Relaxed structures from a DFT study of an adlayer of CN on W(110)

They can include metastable forms and reference structures, such as a clean host or a free molecule. Learned potentials proposed many of the starting structures, and made any amorphous part.

A slab (CNW64), relaxed in rev-vdW-DF2 with the first 32 atoms held:
66
Lattice="10.9878 0 0 -3.6626 10.3594 0 0 0 22.5" pbc="T T F"
W 0 0 6
W 2.747 0 6
W 5.494 0 6
W 8.241 0 6
W -0.916 2.59 6
W 1.831 2.59 6
W 4.578 2.59 6
W 7.325 2.59 6
W -1.831 5.18 6
W 0.916 5.18 6
W 3.663 5.18 6
W 6.41 5.18 6
W -2.747 7.769 6
W 0 7.769 6
W 2.747 7.769 6
W 5.494 7.769 6
W 0.916 1.295 8.243
W 3.663 1.295 8.243
W 6.41 1.295 8.243
W 9.156 1.295 8.243
W 0 3.885 8.243
W 2.747 3.885 8.243
W 5.494 3.885 8.243
W 8.241 3.885 8.243
W -0.916 6.475 8.243
W 1.831 6.475 8.243
W 4.578 6.475 8.243
W 7.325 6.475 8.243
W -1.831 9.064 8.243
W 0.916 9.064 8.243
W 3.663 9.064 8.243
W 6.41 9.064 8.243
W 2.743 0.004 10.491
W 5.494 0 10.495
W 1.822 2.596 10.496
W 4.573 2.592 10.491
W 7.313 2.572 10.46
W 10.067 2.59 10.505
W -1.829 5.178 10.493
W 0.914 5.185 10.505
W 3.665 5.18 10.485
W 6.417 5.173 10.505
W -2.738 7.765 10.505
W 0.013 7.787 10.46
W 2.753 7.767 10.489
W 5.502 7.764 10.49
W -3.662 10.357 10.485
W 4.582 10.354 10.489
W 6.415 1.301 12.645
W 9.162 1.263 12.649
W 1.863 6.48 12.649
W 0.912 9.058 12.645
W 0.913 1.287 12.668
W 3.668 1.291 12.661
W 8.204 3.822 12.653
W 2.753 3.89 12.668
W 5.457 3.874 12.653
W -0.869 6.531 12.653
W 4.583 6.468 12.662
W 7.294 6.497 12.726
W -1.834 9.103 12.653
W 3.663 9.064 12.656
W 6.418 9.062 12.662
W 0.043 3.855 12.76
C -1.3 4.804 13.989
N 8.613 5.564 14.024

A slab (CNW64), relaxed in rev-vdW-DF2 with the first 32 atoms held:
66
Lattice="10.9878 0 0 -3.6626 10.3594 0 0 0 22.5" pbc="T T F"
W 0 0 6
W 2.747 0 6
W 5.494 0 6
W 8.241 0 6
W -0.916 2.59 6
W 1.831 2.59 6
W 4.578 2.59 6
W 7.325 2.59 6
W -1.831 5.18 6
W 0.916 5.18 6
W 3.663 5.18 6
W 6.41 5.18 6
W -2.747 7.769 6
W 0 7.769 6
W 2.747 7.769 6
W 5.494 7.769 6
W 0.916 1.295 8.243
W 3.663 1.295 8.243
W 6.41 1.295 8.243
W 9.156 1.295 8.243
W 0 3.885 8.243
W 2.747 3.885 8.243
W 5.494 3.885 8.243
W 8.241 3.885 8.243
W -0.916 6.475 8.243
W 1.831 6.475 8.243
W 4.578 6.475 8.243
W 7.325 6.475 8.243
W -1.831 9.064 8.243
W 0.916 9.064 8.243
W 3.663 9.064 8.243
W 6.41 9.064 8.243
W 2.741 0.002 10.49
W 5.492 0.004 10.498
W 10.981 0.002 10.492
W 1.826 2.599 10.495
W 4.575 2.591 10.482
W 7.331 2.585 10.505
W 10.067 2.59 10.491
W -1.817 5.175 10.502
W 0.937 5.199 10.45
W 3.668 5.18 10.483
W 6.415 5.174 10.489
W -0.005 7.774 10.495
W 2.748 7.774 10.492
W 5.496 7.766 10.487
W 8.237 7.766 10.488
W 4.579 10.345 10.478
W -0.923 6.491 12.649
W 1.822 6.461 12.638
W 3.665 9.056 12.648
W 9.166 1.249 12.705
W 0.943 1.269 12.664
W 3.651 1.293 12.659
W 6.375 1.288 12.653
W 0.02 3.891 12.708
W 2.747 3.874 12.659
W 5.454 3.878 12.656
W 8.158 3.896 12.714
W 4.579 6.472 12.652
W 7.324 6.459 12.654
W -1.841 9.072 12.66
W 0.915 9.055 12.659
W 6.402 9.073 12.656
C 9.778 3.054 14.07
N 8.669 2.538 14.442

A slab (C2N2W64), relaxed in rev-vdW-DF2 with the first 32 atoms held:
68
Lattice="10.9878 0 0 -3.6626 10.3594 0 0 0 22.5" pbc="T T F"
W 0 0 6
W 2.747 0 6
W 5.494 0 6
W 8.241 0 6
W -0.916 2.59 6
W 1.831 2.59 6
W 4.578 2.59 6
W 7.325 2.59 6
W -1.831 5.18 6
W 0.916 5.18 6
W 3.663 5.18 6
W 6.41 5.18 6
W -2.747 7.769 6
W 0 7.769 6
W 2.747 7.769 6
W 5.494 7.769 6
W 0.916 1.295 8.243
W 3.663 1.295 8.243
W 6.41 1.295 8.243
W 9.156 1.295 8.243
W 0 3.885 8.243
W 2.747 3.885 8.243
W 5.494 3.885 8.243
W 8.241 3.885 8.243
W -0.916 6.475 8.243
W 1.831 6.475 8.243
W 4.578 6.475 8.243
W 7.325 6.475 8.243
W -1.831 9.064 8.243
W 0.916 9.064 8.243
W 3.663 9.064 8.243
W 6.41 9.064 8.243
W 1.81 2.58 10.468
W 4.565 2.592 10.502
W 7.303 2.58 10.468
W 10.059 2.592 10.502
W -1.828 5.177 10.495
W 0.921 5.18 10.526
W 3.666 5.177 10.495
W 6.415 5.18 10.525
W -2.73 7.763 10.504
W 0.02 7.779 10.462
W 2.764 7.763 10.504
W 5.514 7.779 10.462
W -3.662 10.357 10.487
W -0.916 10.358 10.49
W 1.832 10.357 10.487
W 4.578 10.358 10.49
W 3.669 1.261 12.647
W 9.163 1.261 12.647
W -1.828 9.105 12.65
W 0.924 9.06 12.649
W 3.665 9.105 12.65
W 6.418 9.06 12.649
W 0.915 1.288 12.656
W 6.409 1.288 12.655
W 0.001 3.826 12.744
W 2.708 3.827 12.675
W 5.494 3.827 12.743
W 8.202 3.828 12.675
W -0.863 6.522 12.669
W 1.835 6.518 12.708
W 4.631 6.522 12.668
W 7.329 6.518 12.708
C -1.3 4.802 14.006
C 4.194 4.803 14.006
N 3.125 5.571 14.042
N 8.619 5.57 14.042

A slab (C2N2W64), relaxed in rev-vdW-DF2 with the first 32 atoms held:
68
Lattice="10.9878 0 0 -3.6626 10.3594 0 0 0 22.5" pbc="T T F"
W 0 0 6
W 2.747 0 6
W 5.494 0 6
W 8.241 0 6
W -0.916 2.59 6
W 1.831 2.59 6
W 4.578 2.59 6
W 7.325 2.59 6
W -1.831 5.18 6
W 0.916 5.18 6
W 3.663 5.18 6
W 6.41 5.18 6
W -2.747 7.769 6
W 0 7.769 6
W 2.747 7.769 6
W 5.494 7.769 6
W 0.916 1.295 8.243
W 3.663 1.295 8.243
W 6.41 1.295 8.243
W 9.156 1.295 8.243
W 0 3.885 8.243
W 2.747 3.885 8.243
W 5.494 3.885 8.243
W 8.241 3.885 8.243
W -0.916 6.475 8.243
W 1.831 6.475 8.243
W 4.578 6.475 8.243
W 7.325 6.475 8.243
W -1.831 9.064 8.243
W 0.916 9.064 8.243
W 3.663 9.064 8.243
W 6.41 9.064 8.243
W 1.832 2.589 10.435
W 5.494 7.769 10.434
W 2.747 0.001 10.505
W -0.911 2.586 10.506
W 4.578 2.589 10.504
W 7.324 2.591 10.496
W -1.829 5.178 10.479
W 0.921 5.177 10.505
W 3.664 5.178 10.501
W 6.41 5.18 10.505
W -2.748 7.768 10.505
W -0.001 7.77 10.496
W 2.752 7.766 10.505
W -3.661 10.358 10.501
W 1.834 10.357 10.479
W 4.583 10.356 10.505
W 3.704 1.265 12.644
W 7.367 6.445 12.644
W 6.415 1.28 12.676
W 9.129 1.315 12.729
W 0.973 1.363 12.652
W 2.7 3.808 12.652
W -0.044 3.916 12.653
W 8.257 3.884 12.677
W -0.91 6.459 12.677
W 1.804 6.493 12.728
W 4.635 6.544 12.652
W 6.364 8.988 12.652
W 0.931 9.065 12.676
W 3.62 9.094 12.652
W 5.538 3.853 12.759
W -1.787 9.033 12.76
N 10.45 0.38 14.013
C 4.199 4.8 13.981
N 3.126 5.56 14.013
C -3.127 9.981 13.982

A slab (C2N2W64), relaxed in rev-vdW-DF2 with the first 32 atoms held:
68
Lattice="10.9878 0 0 -3.6626 10.3594 0 0 0 22.5" pbc="T T F"
W 0 0 6
W 2.747 0 6
W 5.494 0 6
W 8.241 0 6
W -0.916 2.59 6
W 1.831 2.59 6
W 4.578 2.59 6
W 7.325 2.59 6
W -1.831 5.18 6
W 0.916 5.18 6
W 3.663 5.18 6
W 6.41 5.18 6
W -2.747 7.769 6
W 0 7.769 6
W 2.747 7.769 6
W 5.494 7.769 6
W 0.916 1.295 8.243
W 3.663 1.295 8.243
W 6.41 1.295 8.243
W 9.156 1.295 8.243
W 0 3.885 8.243
W 2.747 3.885 8.243
W 5.494 3.885 8.243
W 8.241 3.885 8.243
W -0.916 6.475 8.243
W 1.831 6.475 8.243
W 4.578 6.475 8.243
W 7.325 6.475 8.243
W -1.831 9.064 8.243
W 0.916 9.064 8.243
W 3.663 9.064 8.243
W 6.41 9.064 8.243
W 2.735 0.012 10.504
W 5.492 0 10.487
W 10.986 -0.001 10.494
W -0.916 2.59 10.527
W 1.832 2.614 10.467
W 4.578 2.59 10.492
W 7.324 2.566 10.467
W -1.829 5.181 10.494
W 0.909 5.193 10.503
W 3.665 5.18 10.487
W 6.421 5.167 10.504
W 5.491 7.747 10.463
W -2.747 7.77 10.525
W 0.003 7.792 10.463
W 2.747 7.769 10.489
W 4.585 10.346 10.503
W 1.863 6.485 12.644
W 3.631 9.054 12.644
W 3.703 1.305 12.653
W 6.404 1.292 12.653
W 9.102 1.281 12.74
W 0.948 1.356 12.67
W 8.209 3.824 12.67
W 0.054 3.899 12.741
W 2.753 3.888 12.653
W 5.453 3.875 12.653
W -0.878 6.535 12.671
W 4.585 6.468 12.65
W 7.285 6.452 12.713
W 6.371 9.004 12.671
W -1.791 9.087 12.713
W 0.909 9.071 12.65
C 10.455 0.37 14.001
C -1.299 4.81 14.001
N 8.608 5.561 14.048
N -3.115 9.979 14.047

A slab (C2N2W64), relaxed in rev-vdW-DF2 with the first 32 atoms held:
68
Lattice="10.9878 0 0 -3.6626 10.3594 0 0 0 22.5" pbc="T T F"
W 0 0 6
W 2.747 0 6
W 5.494 0 6
W 8.241 0 6
W -0.916 2.59 6
W 1.831 2.59 6
W 4.578 2.59 6
W 7.325 2.59 6
W -1.831 5.18 6
W 0.916 5.18 6
W 3.663 5.18 6
W 6.41 5.18 6
W -2.747 7.769 6
W 0 7.769 6
W 2.747 7.769 6
W 5.494 7.769 6
W 0.916 1.295 8.243
W 3.663 1.295 8.243
W 6.41 1.295 8.243
W 9.156 1.295 8.243
W 0 3.885 8.243
W 2.747 3.885 8.243
W 5.494 3.885 8.243
W 8.241 3.885 8.243
W -0.916 6.475 8.243
W 1.831 6.475 8.243
W 4.578 6.475 8.243
W 7.325 6.475 8.243
W -1.831 9.064 8.243
W 0.916 9.064 8.243
W 3.663 9.064 8.243
W 6.41 9.064 8.243
W 5.484 0.002 10.503
W 8.235 0.004 10.496
W 1.836 2.59 10.529
W 4.574 2.593 10.506
W 7.32 2.598 10.503
W 10.066 2.573 10.456
W -1.82 5.171 10.503
W 0.921 5.176 10.498
W 3.664 5.175 10.529
W 6.417 5.194 10.46
W -2.741 7.765 10.49
W 0.012 7.762 10.503
W 2.761 7.781 10.456
W 5.496 7.769 10.487
W -0.926 10.347 10.46
W -3.662 10.357 10.487
W 0.887 1.256 12.646
W 8.235 3.876 12.639
W 4.606 6.514 12.646
W 7.32 6.459 12.648
W -1.818 9.075 12.648
W 0.922 9.073 12.639
W 3.63 1.234 12.68
W 9.177 1.303 12.652
W -0.035 3.823 12.668
W 5.54 3.936 12.681
W -0.96 6.506 12.717
W 1.878 6.529 12.668
W 3.662 9.043 12.652
W 6.416 9.06 12.655
W 6.471 1.251 12.751
W 2.753 3.881 12.847
C 5.174 2.169 14.018
C 1.395 4.84 14.017
N 0.324 5.598 14.046
N 4.105 2.924 14.075

A slab (C3N3W64), relaxed in rev-vdW-DF2 with the first 32 atoms held:
70
Lattice="10.9878 0 0 -3.6626 10.3594 0 0 0 22.5" pbc="T T F"
W 0 0 6
W 2.747 0 6
W 5.494 0 6
W 8.241 0 6
W -0.916 2.59 6
W 1.831 2.59 6
W 4.578 2.59 6
W 7.325 2.59 6
W -1.831 5.18 6
W 0.916 5.18 6
W 3.663 5.18 6
W 6.41 5.18 6
W -2.747 7.769 6
W 0 7.769 6
W 2.747 7.769 6
W 5.494 7.769 6
W 0.916 1.295 8.243
W 3.663 1.295 8.243
W 6.41 1.295 8.243
W 9.156 1.295 8.243
W 0 3.885 8.243
W 2.747 3.885 8.243
W 5.494 3.885 8.243
W 8.241 3.885 8.243
W -0.916 6.475 8.243
W 1.831 6.475 8.243
W 4.578 6.475 8.243
W 7.325 6.475 8.243
W -1.831 9.064 8.243
W 0.916 9.064 8.243
W 3.663 9.064 8.243
W 6.41 9.064 8.243
W 7.316 2.597 10.443
W 0.01 7.763 10.435
W 8.238 0.007 10.5
W 1.82 2.575 10.471
W 4.574 2.585 10.521
W 10.064 2.591 10.5
W -1.828 5.177 10.498
W 0.924 5.173 10.523
W 3.668 5.176 10.496
W 6.413 5.185 10.521
W -2.734 7.765 10.503
W 2.756 7.764 10.523
W 5.504 7.785 10.471
W -0.906 10.349 10.503
W -3.659 10.357 10.477
W 1.835 10.357 10.498
W 9.2 1.264 12.636
W -1.87 9.092 12.646
W 0.92 1.277 12.659
W 3.631 1.276 12.708
W 6.459 1.358 12.669
W 0.002 3.824 12.743
W 2.719 3.821 12.691
W 8.198 3.817 12.669
W 5.505 3.877 12.731
W -0.853 6.53 12.661
W 1.83 6.475 12.695
W 4.629 6.522 12.691
W 7.333 6.511 12.708
W 0.884 8.987 12.661
W 3.721 9.083 12.743
W 6.428 9.066 12.659
N 4.951 0.369 14.03
C -1.295 4.798 13.998
C 4.193 4.804 14.024
N 8.628 5.569 14.03
C 2.37 9.981 13.998
N 3.121 5.562 14.064

A slab (C3N3W64), relaxed in rev-vdW-DF2 with the first 32 atoms held:
70
Lattice="10.9878 0 0 -3.6626 10.3594 0 0 0 22.5" pbc="T T F"
W 0 0 6
W 2.747 0 6
W 5.494 0 6
W 8.241 0 6
W -0.916 2.59 6
W 1.831 2.59 6
W 4.578 2.59 6
W 7.325 2.59 6
W -1.831 5.18 6
W 0.916 5.18 6
W 3.663 5.18 6
W 6.41 5.18 6
W -2.747 7.769 6
W 0 7.769 6
W 2.747 7.769 6
W 5.494 7.769 6
W 0.916 1.295 8.243
W 3.663 1.295 8.243
W 6.41 1.295 8.243
W 9.156 1.295 8.243
W 0 3.885 8.243
W 2.747 3.885 8.243
W 5.494 3.885 8.243
W 8.241 3.885 8.243
W -0.916 6.475 8.243
W 1.831 6.475 8.243
W 4.578 6.475 8.243
W 7.325 6.475 8.243
W -1.831 9.064 8.243
W 0.916 9.064 8.243
W 3.663 9.064 8.243
W 6.41 9.064 8.243
W 7.315 2.596 10.442
W 0.009 7.762 10.437
W 8.232 0.007 10.502
W 1.821 2.574 10.476
W 4.572 2.589 10.523
W 10.062 2.59 10.502
W -1.828 5.178 10.498
W 0.923 5.173 10.522
W 3.666 5.179 10.496
W 6.412 5.187 10.522
W -2.736 7.764 10.502
W 2.754 7.769 10.522
W 5.505 7.784 10.466
W -0.912 10.349 10.501
W 1.83 10.358 10.498
W 7.324 10.358 10.478
W 9.204 1.27 12.643
W -1.865 9.098 12.639
W 0.908 1.282 12.665
W 3.616 1.277 12.741
W 6.451 1.363 12.663
W -0.004 3.831 12.745
W 2.712 3.828 12.694
W 8.194 3.819 12.666
W 5.504 3.871 12.727
W -0.856 6.532 12.661
W 1.828 6.47 12.699
W 4.624 6.527 12.687
W 7.329 6.518 12.708
W 0.874 8.992 12.662
W 3.705 9.085 12.714
W 6.414 9.07 12.654
C 4.965 0.364 13.993
C -1.304 4.803 13.998
C 4.194 4.809 14.02
N 8.618 5.574 14.032
N 2.384 9.976 14.035
N 3.122 5.567 14.069

A slab (C3N3W64), relaxed in rev-vdW-DF2 with the first 32 atoms held:
70
Lattice="10.9878 0 0 -3.6626 10.3594 0 0 0 22.5" pbc="T T F"
W 0 0 6
W 2.747 0 6
W 5.494 0 6
W 8.241 0 6
W -0.916 2.59 6
W 1.831 2.59 6
W 4.578 2.59 6
W 7.325 2.59 6
W -1.831 5.18 6
W 0.916 5.18 6
W 3.663 5.18 6
W 6.41 5.18 6
W -2.747 7.769 6
W 0 7.769 6
W 2.747 7.769 6
W 5.494 7.769 6
W 0.916 1.295 8.243
W 3.663 1.295 8.243
W 6.41 1.295 8.243
W 9.156 1.295 8.243
W 0 3.885 8.243
W 2.747 3.885 8.243
W 5.494 3.885 8.243
W 8.241 3.885 8.243
W -0.916 6.475 8.243
W 1.831 6.475 8.243
W 4.578 6.475 8.243
W 7.325 6.475 8.243
W -1.831 9.064 8.243
W 0.916 9.064 8.243
W 3.663 9.064 8.243
W 6.41 9.064 8.243
W 2.75 0.003 10.511
W 5.502 -0.001 10.5
W 8.267 0.004 10.471
W 1.836 2.611 10.472
W 4.579 2.592 10.483
W 7.317 2.572 10.462
W 10.071 2.585 10.535
W 0.894 5.176 10.472
W 3.655 5.185 10.502
W 6.413 5.174 10.507
W 9.155 5.179 10.493
W -2.744 7.763 10.516
W 0.007 7.79 10.486
W 2.746 7.773 10.492
W 5.482 7.753 10.479
W -3.655 10.354 10.496
W 6.401 1.314 12.641
W 1.82 6.427 12.646
W 3.661 9.116 12.644
W 3.699 1.306 12.656
W 9.111 1.265 12.7
W 0.959 1.359 12.684
W 8.205 3.813 12.669
W 0.06 3.923 12.735
W 2.765 3.853 12.651
W 5.447 3.869 12.659
W -0.917 6.516 12.666
W 4.615 6.453 12.723
W 7.285 6.466 12.715
W 6.428 9.013 12.662
W -1.791 9.081 12.759
W 0.883 9.082 12.766
C -1.311 4.788 14.003
N 3.302 7.376 14.037
C 2.224 8.136 14.005
C -3.13 10.009 14.022
N 10.442 0.405 14.053
N 8.595 5.539 14.051

A slab (C3N3W64), relaxed in rev-vdW-DF2 with the first 32 atoms held:
70
Lattice="10.9878 0 0 -3.6626 10.3594 0 0 0 22.5" pbc="T T F"
W 0 0 6
W 2.747 0 6
W 5.494 0 6
W 8.241 0 6
W -0.916 2.59 6
W 1.831 2.59 6
W 4.578 2.59 6
W 7.325 2.59 6
W -1.831 5.18 6
W 0.916 5.18 6
W 3.663 5.18 6
W 6.41 5.18 6
W -2.747 7.769 6
W 0 7.769 6
W 2.747 7.769 6
W 5.494 7.769 6
W 0.916 1.295 8.243
W 3.663 1.295 8.243
W 6.41 1.295 8.243
W 9.156 1.295 8.243
W 0 3.885 8.243
W 2.747 3.885 8.243
W 5.494 3.885 8.243
W 8.241 3.885 8.243
W -0.916 6.475 8.243
W 1.831 6.475 8.243
W 4.578 6.475 8.243
W 7.325 6.475 8.243
W -1.831 9.064 8.243
W 0.916 9.064 8.243
W 3.663 9.064 8.243
W 6.41 9.064 8.243
W 1.832 2.591 10.434
W 5.494 7.768 10.434
W 5.503 0.011 10.456
W -0.906 2.586 10.5
W 4.572 2.592 10.499
W 7.327 2.589 10.484
W 0.916 5.184 10.528
W 3.66 5.182 10.505
W 6.405 5.185 10.499
W 9.149 5.168 10.456
W -2.742 7.768 10.526
W -0.001 7.77 10.513
W 2.743 7.768 10.528
W -3.66 10.358 10.501
W -0.913 10.355 10.526
W 4.585 10.352 10.5
W 3.695 1.293 12.637
W -0.023 3.898 12.636
W 7.338 6.444 12.637
W 3.642 9.082 12.636
W 6.399 1.273 12.652
W 9.105 1.332 12.713
W 0.964 1.372 12.662
W 2.712 3.809 12.665
W 5.556 3.841 12.717
W 8.257 3.902 12.652
W -0.948 6.424 12.701
W 4.638 6.533 12.665
W 6.353 8.993 12.662
W 0.952 9.112 12.701
W -1.845 9.075 12.833
W 1.851 6.461 12.892
N 10.385 0.426 14.033
C 3.223 5.49 14.03
C -3.199 10.031 14.01
N 4.288 4.737 14.051
C 0.514 7.405 14.068
N -0.544 8.154 14.13

A slab (C4N4W64), relaxed in rev-vdW-DF2 with the first 32 atoms held:
72
Lattice="10.9878 0 0 -3.6626 10.3594 0 0 0 22.5" pbc="T T F"
W 0 0 6
W 2.747 0 6
W 5.494 0 6
W 8.241 0 6
W -0.916 2.59 6
W 1.831 2.59 6
W 4.578 2.59 6
W 7.325 2.59 6
W -1.831 5.18 6
W 0.916 5.18 6
W 3.663 5.18 6
W 6.41 5.18 6
W -2.747 7.769 6
W 0 7.769 6
W 2.747 7.769 6
W 5.494 7.769 6
W 0.916 1.295 8.243
W 3.663 1.295 8.243
W 6.41 1.295 8.243
W 9.156 1.295 8.243
W 0 3.885 8.243
W 2.747 3.885 8.243
W 5.494 3.885 8.243
W 8.241 3.885 8.243
W -0.916 6.475 8.243
W 1.831 6.475 8.243
W 4.578 6.475 8.243
W 7.325 6.475 8.243
W -1.831 9.064 8.243
W 0.916 9.064 8.243
W 3.663 9.064 8.243
W 6.41 9.064 8.243
W -0.916 2.59 10.445
W 4.578 2.59 10.445
W -2.747 7.77 10.445
W 2.747 7.77 10.445
W 1.834 2.585 10.517
W 7.328 2.585 10.517
W -1.826 5.178 10.517
W 0.92 5.176 10.495
W 3.668 5.178 10.517
W 6.414 5.176 10.495
W 0.003 7.764 10.517
W 5.497 7.764 10.517
W -3.657 10.358 10.517
W -0.911 10.356 10.495
W 1.837 10.358 10.517
W 4.583 10.356 10.495
W 0.922 1.29 12.69
W 3.718 1.347 12.678
W 6.415 1.291 12.69
W 9.211 1.347 12.678
W -0.031 3.815 12.677
W 5.463 3.814 12.678
W 2.761 3.874 12.728
W 8.254 3.875 12.728
W -0.91 6.47 12.69
W 1.887 6.526 12.678
W 4.583 6.471 12.69
W 7.381 6.527 12.678
W -1.862 8.994 12.678
W 3.632 8.993 12.678
W 0.93 9.054 12.728
W 6.423 9.054 12.728
N 2.212 0.378 14.047
N 7.706 0.378 14.047
C 1.452 4.799 14.012
C 6.946 4.8 14.012
N 0.38 5.557 14.047
N 5.874 5.558 14.047
C -0.379 9.979 14.012
C 5.115 9.979 14.012

A slab (C4N4W64), relaxed in rev-vdW-DF2 with the first 32 atoms held:
72
Lattice="10.9878 0 0 -3.6626 10.3594 0 0 0 22.5" pbc="T T F"
W 0 0 6
W 2.747 0 6
W 5.494 0 6
W 8.241 0 6
W -0.916 2.59 6
W 1.831 2.59 6
W 4.578 2.59 6
W 7.325 2.59 6
W -1.831 5.18 6
W 0.916 5.18 6
W 3.663 5.18 6
W 6.41 5.18 6
W -2.747 7.769 6
W 0 7.769 6
W 2.747 7.769 6
W 5.494 7.769 6
W 0.916 1.295 8.243
W 3.663 1.295 8.243
W 6.41 1.295 8.243
W 9.156 1.295 8.243
W 0 3.885 8.243
W 2.747 3.885 8.243
W 5.494 3.885 8.243
W 8.241 3.885 8.243
W -0.916 6.475 8.243
W 1.831 6.475 8.243
W 4.578 6.475 8.243
W 7.325 6.475 8.243
W -1.831 9.064 8.243
W 0.916 9.064 8.243
W 3.663 9.064 8.243
W 6.41 9.064 8.243
W 4.579 2.589 10.44
W 10.071 2.59 10.445
W -2.746 7.769 10.45
W 2.746 7.771 10.445
W 0.005 0 10.517
W 2.75 0 10.495
W 5.499 0.001 10.517
W 1.833 2.59 10.518
W 7.326 2.585 10.517
W -1.831 5.178 10.516
W 0.917 5.179 10.494
W 3.663 5.178 10.518
W 6.411 5.177 10.495
W 0.002 7.769 10.516
W 5.495 7.764 10.517
W 4.582 10.356 10.496
W 0.917 1.284 12.695
W 6.407 1.297 12.69
W 3.713 1.354 12.674
W 9.21 1.351 12.677
W -0.04 3.821 12.674
W 5.455 3.818 12.674
W 2.748 3.884 12.701
W 8.257 3.881 12.723
W -0.921 6.478 12.72
W 1.878 6.534 12.674
W 4.589 6.477 12.695
W 7.374 6.53 12.681
W -1.868 9 12.681
W 0.925 9.05 12.723
W 3.627 8.995 12.677
W 6.415 9.061 12.728
N 7.698 0.384 14.043
C 6.939 4.799 14.008
C 0.394 5.548 14.004
C -0.38 9.987 14.008
C 5.107 9.985 14.013
N 2.211 0.386 14.052
N 1.465 4.791 14.055
N 5.867 5.556 14.052

A slab (C4N4W64), relaxed in rev-vdW-DF2 with the first 32 atoms held:
72
Lattice="10.9878 0 0 -3.6626 10.3594 0 0 0 22.5" pbc="T T F"
W 0 0 6
W 2.747 0 6
W 5.494 0 6
W 8.241 0 6
W -0.916 2.59 6
W 1.831 2.59 6
W 4.578 2.59 6
W 7.325 2.59 6
W -1.831 5.18 6
W 0.916 5.18 6
W 3.663 5.18 6
W 6.41 5.18 6
W -2.747 7.769 6
W 0 7.769 6
W 2.747 7.769 6
W 5.494 7.769 6
W 0.916 1.295 8.243
W 3.663 1.295 8.243
W 6.41 1.295 8.243
W 9.156 1.295 8.243
W 0 3.885 8.243
W 2.747 3.885 8.243
W 5.494 3.885 8.243
W 8.241 3.885 8.243
W -0.916 6.475 8.243
W 1.831 6.475 8.243
W 4.578 6.475 8.243
W 7.325 6.475 8.243
W -1.831 9.064 8.243
W 0.916 9.064 8.243
W 3.663 9.064 8.243
W 6.41 9.064 8.243
W 7.325 2.59 10.45
W 0 7.77 10.44
W 5.494 7.77 10.441
W 5.492 0 10.495
W 10.985 0 10.495
W -0.916 2.59 10.515
W 1.831 2.59 10.45
W 4.578 2.59 10.515
W -1.829 5.18 10.495
W 0.92 5.182 10.517
W 3.664 5.18 10.495
W 6.414 5.182 10.517
W -2.747 7.77 10.518
W 2.747 7.77 10.518
W -0.92 10.357 10.517
W 4.573 10.358 10.517
W 3.66 1.304 12.724
W 9.155 1.305 12.723
W 0.956 1.356 12.679
W 6.45 1.357 12.679
W 2.706 3.824 12.679
W 8.199 3.824 12.679
W 0.001 3.875 12.724
W 5.495 3.876 12.724
W -0.868 6.535 12.672
W 1.825 6.471 12.696
W 4.626 6.535 12.672
W 7.318 6.471 12.696
W 0.867 9.004 12.673
W 6.361 9.004 12.672
W -1.826 9.068 12.696
W 3.669 9.068 12.696
C 4.966 0.368 14.01
C 10.459 0.368 14.009
C -1.304 4.812 14.009
C 4.19 4.812 14.01
N 3.118 5.569 14.05
N 8.612 5.568 14.05
N -3.119 9.971 14.05
N 2.375 9.971 14.05

A slab (C4N4W64), relaxed in rev-vdW-DF2 with the first 32 atoms held:
72
Lattice="10.9878 0 0 -3.6626 10.3594 0 0 0 22.5" pbc="T T F"
W 0 0 6
W 2.747 0 6
W 5.494 0 6
W 8.241 0 6
W -0.916 2.59 6
W 1.831 2.59 6
W 4.578 2.59 6
W 7.325 2.59 6
W -1.831 5.18 6
W 0.916 5.18 6
W 3.663 5.18 6
W 6.41 5.18 6
W -2.747 7.769 6
W 0 7.769 6
W 2.747 7.769 6
W 5.494 7.769 6
W 0.916 1.295 8.243
W 3.663 1.295 8.243
W 6.41 1.295 8.243
W 9.156 1.295 8.243
W 0 3.885 8.243
W 2.747 3.885 8.243
W 5.494 3.885 8.243
W 8.241 3.885 8.243
W -0.916 6.475 8.243
W 1.831 6.475 8.243
W 4.578 6.475 8.243
W 7.325 6.475 8.243
W -1.831 9.064 8.243
W 0.916 9.064 8.243
W 3.663 9.064 8.243
W 6.41 9.064 8.243
W -0.908 2.605 10.476
W 1.826 2.571 10.485
W 4.586 2.605 10.475
W 7.32 2.571 10.486
W -1.827 5.174 10.492
W 0.924 5.177 10.522
W 3.667 5.173 10.492
W 6.418 5.177 10.522
W 0.008 7.785 10.475
W 2.741 7.75 10.486
W 5.502 7.785 10.475
W 8.236 7.75 10.486
W -3.655 10.357 10.522
W -0.912 10.353 10.493
W 1.839 10.357 10.522
W 4.582 10.353 10.492
W 0.928 1.326 12.71
W 3.725 1.306 12.655
W 6.421 1.327 12.71
W 9.219 1.306 12.656
W 0 3.823 12.744
W 5.494 3.823 12.744
W 2.712 3.873 12.673
W 8.206 3.873 12.673
W -0.853 6.485 12.655
W 1.843 6.506 12.71
W 4.641 6.486 12.655
W 7.336 6.506 12.71
W 0.916 9.002 12.744
W 6.41 9.002 12.744
W -1.866 9.054 12.673
W 3.628 9.053 12.673
C -1.287 4.804 14.019
C 4.206 4.803 14.019
C -0.371 9.983 14.019
C 5.122 9.983 14.019
N 2.22 0.393 14.06
N 7.714 0.393 14.059
N 3.136 5.572 14.059
N 8.631 5.573 14.059
